Relaxed surfaces of Zr2O (Pnnm)

Miller indices refer to the conventional cell with roughly a = 5.2 Å, b = 5.7 Å, c = 3.2 Å. A slab's termination, or an adsorbate's site, needn't be the most stable one. Unless it was free, the lattice is the bulk crystal's, which may come from another functional.

A (120) slab (20 O and 40 Zr atoms), relaxed in r2SCAN:
60
Lattice="6.4288 0 0 0 11.817 0 0 0 27.5439" pbc="T T F"
O 1.607 0.749 7.761
Zr 1.607 10.665 8.523
O 0.02 9.007 8.621
O 3.194 9.007 8.621
Zr 3.227 4.692 8.667
Zr 6.417 4.692 8.667
Zr 0.045 1.539 8.91
Zr 3.169 1.539 8.91
Zr 4.822 10.579 8.851
Zr 1.607 7.429 9
Zr 4.822 7.409 9.007
O 1.607 5.44 10.012
O 4.822 5.434 10.016
Zr 1.607 3.331 11.033
Zr 4.822 3.357 11.094
Zr 3.226 9.159 11.069
Zr 6.417 9.159 11.069
O 3.223 1.717 11.226
O 6.42 1.717 11.226
Zr 1.607 0.084 11.372
Zr 4.822 0.122 11.482
Zr 0.007 6.077 11.483
Zr 3.207 6.077 11.483
O 1.607 9.893 12.533
O 4.822 9.9 12.541
Zr 3.223 1.873 13.543
Zr 6.42 1.873 13.543
Zr 1.607 7.867 13.585
Zr 4.822 7.875 13.634
O 0 6.24 13.772
O 3.214 6.24 13.772
Zr 1.607 4.605 13.91
Zr 4.822 4.613 13.959
Zr 0.009 10.607 14.001
Zr 3.206 10.607 14.001
O 1.607 2.581 15.003
O 4.822 2.588 15.011
Zr 1.607 0.541 16.062
Zr 3.222 6.403 16.06
Zr 6.422 6.403 16.06
Zr 4.822 0.579 16.172
O 0.009 10.764 16.318
O 3.205 10.764 16.318
Zr 0.012 3.321 16.475
Zr 3.203 3.321 16.475
Zr 1.607 9.123 16.45
Zr 4.822 9.149 16.511
O 1.607 7.046 17.528
O 4.822 7.04 17.531
Zr 1.607 5.071 18.537
Zr 4.822 5.051 18.543
Zr 3.26 10.941 18.634
Zr 6.383 10.941 18.634
Zr 1.607 1.901 18.693
O 3.235 3.473 18.923
O 6.409 3.473 18.923
Zr 0.012 7.788 18.877
Zr 3.202 7.788 18.877
Zr 4.822 1.816 19.021
O 4.822 11.731 19.783

A (120) slab (10 O and 20 Zr atoms), relaxed in r2SCAN with the first 12 atoms held:
30
Lattice="3.2144 0 0 0 11.817 0 0 0 26.499" pbc="T T F"
O 1.607 5.377 11.473
Zr 0 9.175 12.518
Zr 1.607 3.347 12.562
O 0 1.726 12.727
Zr 1.607 0.104 12.892
Zr 0 6.093 12.937
O 1.607 9.891 13.981
Zr 0 1.872 15.026
Zr 1.607 7.862 15.071
O 0 6.24 15.236
Zr 1.607 4.619 15.401
Zr 0 10.608 15.445
O 0 4.502 7.543
Zr 0 0.138 7.606
Zr 1.607 6.092 7.68
Zr 1.607 2.901 7.927
Zr 0 8.894 7.931
O 1.607 0.92 8.953
Zr 0 4.646 10.011
Zr 1.607 10.654 10.043
O 0 9.023 10.208
Zr 0 1.571 10.421
Zr 1.607 7.405 10.392
O 1.607 2.522 16.49
Zr 1.607 0.542 17.501
Zr 0 6.433 17.598
Zr 0 3.281 17.823
Zr 1.607 9.136 17.867
O 0 10.768 17.905
O 1.607 7.305 18.73

A (111) slab (20 O and 40 Zr atoms), relaxed in r2SCAN:
60
Lattice="6.579 0 0 -3.141 11.7539 0 0 0 27.3233" pbc="T T F"
O 0.017 0.06 7.836
Zr 0.001 2.019 8.497
O 1.679 3.538 8.532
Zr -1.545 7.912 8.605
O 0.14 9.463 8.606
Zr 3.252 2.003 8.725
Zr 1.724 7.844 8.653
Zr 1.816 11.02 8.904
Zr -1.491 11.069 8.913
Zr 0.217 5.254 9.007
Zr 3.392 5.175 9.05
O 5.025 1.307 9.928
O 3.428 7.211 9.971
Zr 3.442 9.306 10.94
Zr 1.753 3.331 10.993
Zr 5.041 3.387 10.973
Zr 0.165 9.176 11.007
O 0.122 4.969 11.203
O -1.41 10.816 11.168
Zr 3.431 0.606 11.431
Zr 0.134 0.703 11.403
Zr -1.469 6.586 11.396
Zr 1.842 6.5 11.463
O 3.443 2.677 12.436
O 1.867 8.566 12.445
Zr 3.469 4.738 13.428
Zr -1.397 10.538 13.447
Zr 1.892 10.616 13.43
Zr 0.173 4.649 13.466
O 0.149 0.408 13.662
O -1.422 6.285 13.662
Zr 1.843 1.953 13.893
Zr 5.132 2.031 13.876
Zr 0.266 7.831 13.895
Zr 3.563 7.92 13.857
O 1.869 4.003 14.878
O 0.292 9.893 14.887
Zr 0.163 0.112 15.92
Zr 3.445 0.209 15.892
Zr -1.375 5.984 15.927
Zr 1.893 6.069 15.86
O 3.613 7.6 16.121
O 5.145 1.753 16.155
Zr 3.57 3.393 16.316
Zr 1.982 9.239 16.33
Zr 0.293 3.263 16.383
Zr -1.306 9.182 16.351
O 0.307 5.358 17.352
O -1.29 11.262 17.395
Zr 3.518 7.315 18.317
Zr 0.344 7.394 18.273
Zr 1.919 1.549 18.419
Zr 5.226 1.501 18.41
Zr 0.483 10.566 18.598
O 3.595 3.106 18.717
Zr 2.011 4.726 18.67
Zr 5.28 4.657 18.718
O 2.057 9.031 18.791
Zr 3.734 10.551 18.827
O 0.28 0.756 19.487

A (101) slab (10 O and 20 Zr atoms), relaxed in r2SCAN:
30
Lattice="5.7403 0 0 0 6.0832 0 0 0 27.2317" pbc="T T F"
Zr 3.89 2.746 7.73
Zr 4.721 5.787 7.73
O 5.716 1.626 8.149
O 2.895 4.668 8.149
Zr 1.939 0.633 8.784
Zr 0.931 3.674 8.784
Zr 4.794 1.398 10.287
Zr 3.817 4.439 10.287
O 2.852 0.363 10.879
O 0.019 3.404 10.879
Zr 1.935 2.343 11.533
Zr 0.935 5.384 11.533
Zr 3.799 0.07 12.976
Zr 4.811 3.111 12.976
O 2.87 2.054 13.616
O 0 5.096 13.616
Zr 0.929 0.997 14.256
Zr 1.941 4.038 14.256
Zr 3.805 1.765 15.699
Zr 4.805 4.807 15.699
O 5.722 0.704 16.353
O 2.889 3.745 16.353
Zr 0.947 2.71 16.944
Zr 1.923 5.752 16.944
Zr 4.81 0.434 18.448
Zr 3.801 3.475 18.448
O 0.025 2.482 19.083
O 2.845 5.523 19.083
Zr 1.851 1.362 19.501
Zr 1.02 4.404 19.501

A (001) slab (10 O and 20 Zr atoms), relaxed in r2SCAN:
30
Lattice="5.1646 0 0 0 5.7403 0 0 0 29.4648" pbc="T T F"
Zr 1.132 1.82 7.632
Zr 4.033 3.921 7.632
O 0 0 7.666
O 2.582 2.87 9.012
Zr 3.805 0.961 9.085
Zr 1.36 4.78 9.085
O 0 0 10.719
Zr 1.23 1.93 10.729
Zr 3.934 3.81 10.729
Zr 3.828 0.936 12.322
O 2.582 2.87 12.328
Zr 1.336 4.804 12.322
O 0 0 13.93
Zr 1.244 1.936 13.926
Zr 3.92 3.805 13.926
Zr 3.826 0.934 15.539
O 2.582 2.87 15.535
Zr 1.338 4.806 15.539
O 0 0 17.137
Zr 1.246 1.934 17.143
Zr 3.919 3.807 17.143
Zr 3.813 0.94 18.735
O 2.582 2.87 18.746
Zr 1.352 4.801 18.735
Zr 1.223 1.909 20.379
Zr 3.942 3.831 20.379
O 0 0 20.453
Zr 3.714 1.051 21.833
O 2.582 2.87 21.798
Zr 1.45 4.69 21.833

A (110) slab (16 O and 32 Zr atoms), relaxed in r2SCAN:
48
Lattice="6.4288 0 0 0 7.7217 0 0 0 30.3575" pbc="T T F"
O 6.397 3.733 7.735
O 1.618 7.129 7.713
Zr 1.521 5.076 7.876
Zr 4.781 4.922 8.071
Zr 0.047 7.443 9.074
Zr 3.155 7.514 9.076
Zr 0.003 2.872 9.689
Zr 3.244 2.859 9.855
Zr 1.615 5.302 10.937
Zr 4.83 5.304 11.027
O 0 6.889 11.313
O 3.23 6.906 11.311
O 1.584 3.028 11.356
O 4.866 3.036 11.366
Zr 1.613 0.768 11.644
Zr 4.826 0.767 11.707
Zr 0.018 3.232 12.965
Zr 3.212 3.222 12.958
Zr 0.007 6.307 13.558
Zr 3.22 6.307 13.565
Zr 1.613 1.053 14.798
Zr 4.83 1.051 14.825
O 0.008 2.641 15.178
O 3.223 2.641 15.179
O 1.615 6.497 15.185
O 4.83 6.507 15.172
Zr 1.615 4.231 15.532
Zr 4.828 4.229 15.559
Zr 0.006 6.697 16.793
Zr 3.222 6.697 16.799
Zr 3.232 2.05 17.392
Zr 6.426 2.06 17.4
Zr 1.612 4.515 18.651
Zr 4.827 4.514 18.714
O 1.651 2.247 18.991
O 4.798 2.255 19.001
O 0.016 6.098 19.046
O 3.214 6.115 19.044
Zr 1.616 7.699 19.331
Zr 4.83 7.701 19.42
Zr 0.03 2.423 20.502
Zr 3.217 2.41 20.669
Zr 6.369 5.49 21.282
Zr 3.262 5.561 21.284
Zr 1.567 0.361 22.286
Zr 4.735 0.206 22.481
O 3.182 1.55 22.623
O 4.832 5.875 22.645

A (011) slab (10 O and 20 Zr atoms), relaxed in r2SCAN with the first 10 atoms held:
30
Lattice="5.1646 0 0 0 6.579 0 0 0 28.076" pbc="T T F"
O 0 1.868 12.162
O 2.582 5.157 12.162
Zr 1.337 0.269 13.109
Zr 1.245 3.559 13.109
Zr 3.827 1.895 14.02
Zr 3.92 5.185 14.02
O 0 0.297 14.967
O 2.582 3.587 14.967
Zr 1.245 1.988 15.914
Zr 1.337 5.278 15.914
Zr 1.231 0.149 7.569
Zr 1.351 3.438 7.569
Zr 3.89 1.78 8.466
Zr 3.857 5.07 8.466
O 2.563 0.163 9.328
O 0.019 3.452 9.328
Zr 1.324 1.828 10.305
Zr 1.259 5.118 10.305
Zr 3.915 0.174 11.229
Zr 3.832 3.463 11.229
Zr 3.84 0.326 16.781
Zr 3.907 3.615 16.781
O 2.576 1.994 17.782
O 0.006 5.283 17.782
Zr 1.275 0.391 18.754
Zr 1.308 3.681 18.754
Zr 3.894 2.063 19.583
Zr 3.853 5.353 19.583
O 2.806 0.415 20.281
O 4.941 3.705 20.281

A (201) slab (24 O and 48 Zr atoms), relaxed in r2SCAN:
72
Lattice="5.7403 0 0 0 16.4927 0 0 0 27.0788" pbc="T T F"
Zr 3.891 14.088 7.716
O 2.732 15.761 7.722
Zr 3.723 5.874 7.837
O 5.709 4.95 8.546
O 0.031 13.153 8.504
Zr 0.726 7.024 8.568
Zr 0.959 15.256 8.574
Zr 4.698 3.044 8.719
Zr 4.766 11.208 8.724
Zr 3.807 0.05 9.517
O 2.866 2.158 9.498
Zr 1.914 4.245 9.475
O 2.92 10.403 9.545
Zr 1.95 12.455 9.47
Zr 3.801 8.29 9.642
Zr 0.954 1.394 10.424
Zr 0.988 9.64 10.418
Zr 4.797 5.429 10.646
O 5.736 7.555 10.598
Zr 4.792 13.698 10.587
O 5.712 15.797 10.555
O 2.838 4.651 11.529
Zr 1.943 6.754 11.461
O 2.852 12.906 11.511
Zr 1.94 15 11.458
Zr 3.804 2.572 11.585
Zr 3.826 10.818 11.601
O 0.012 1.767 12.493
Zr 0.924 3.861 12.507
O 0.017 10.008 12.509
Zr 0.936 12.103 12.488
Zr 4.804 7.927 12.603
Zr 4.802 16.179 12.572
Zr 1.942 0.996 13.477
O 2.865 7.144 13.544
Zr 1.938 9.233 13.494
O 2.875 15.409 13.534
Zr 3.798 5.065 13.602
Zr 3.802 13.32 13.585
Zr 0.938 6.375 14.506
Zr 0.936 14.627 14.475
Zr 4.817 2.199 14.572
O 5.728 4.294 14.585
Zr 4.804 10.45 14.591
O 5.723 12.546 14.57
O 2.903 1.41 15.55
Zr 1.936 3.489 15.494
Zr 1.915 11.736 15.478
Zr 3.8 7.553 15.621
O 2.888 9.648 15.568
Zr 3.797 15.8 15.618
Zr 0.943 0.632 16.433
O 0.029 6.756 16.524
Zr 0.948 8.855 16.492
O 0.004 14.998 16.481
Zr 4.786 4.667 16.655
Zr 4.752 12.913 16.661
Zr 1.94 14.264 17.437
O 2.82 12.151 17.534
Zr 3.827 1.816 17.604
O 2.874 3.903 17.581
Zr 1.933 6.011 17.562
Zr 3.79 10.098 17.609
Zr 1.042 3.016 18.36
Zr 0.975 11.346 18.355
O 0.031 1.11 18.533
Zr 4.781 7.298 18.504
Zr 5.014 15.53 18.511
O 5.709 9.401 18.575
Zr 2.017 0.186 19.242
O 3.008 6.792 19.357
Zr 1.849 8.465 19.363

A (031) slab (14 O and 28 Zr atoms), relaxed in r2SCAN:
42
Lattice="5.1646 0 0 0 11.2224 0 0 0 24.9082" pbc="T T F"
O 2.617 2.863 7.613
Zr 3.801 4.585 7.616
O 5.129 8.474 7.613
Zr 3.946 10.197 7.616
Zr 1.382 1.162 7.673
Zr 1.2 6.773 7.673
O 2.64 0.06 9.094
Zr 3.965 1.934 9.149
O 5.107 5.671 9.094
Zr 3.782 7.545 9.149
Zr 1.32 3.851 9.171
Zr 1.263 9.462 9.171
Zr 1.387 1.081 10.848
O 0.011 2.929 10.808
Zr 3.816 4.778 10.783
Zr 1.195 6.692 10.848
O 2.571 8.54 10.808
Zr 3.931 10.389 10.783
O 0 0.174 12.454
Zr 3.838 2.031 12.452
Zr 1.256 3.929 12.456
O 2.582 5.785 12.454
Zr 3.909 7.642 12.452
Zr 1.326 9.54 12.456
Zr 1.233 1.182 14.125
O 2.594 3.03 14.1
Zr 3.97 4.879 14.06
Zr 1.349 6.793 14.125
O 5.153 8.641 14.1
Zr 3.777 10.49 14.06
Zr 3.902 2.108 15.737
Zr 3.845 7.72 15.737
O 2.524 0.288 15.814
Zr 1.382 4.025 15.759
O 0.058 5.9 15.814
Zr 1.2 9.637 15.759
Zr 3.964 4.798 17.235
Zr 3.783 10.409 17.235
Zr 1.218 1.374 17.293
O 0.035 3.097 17.296
Zr 1.364 6.985 17.293
O 2.547 8.708 17.296
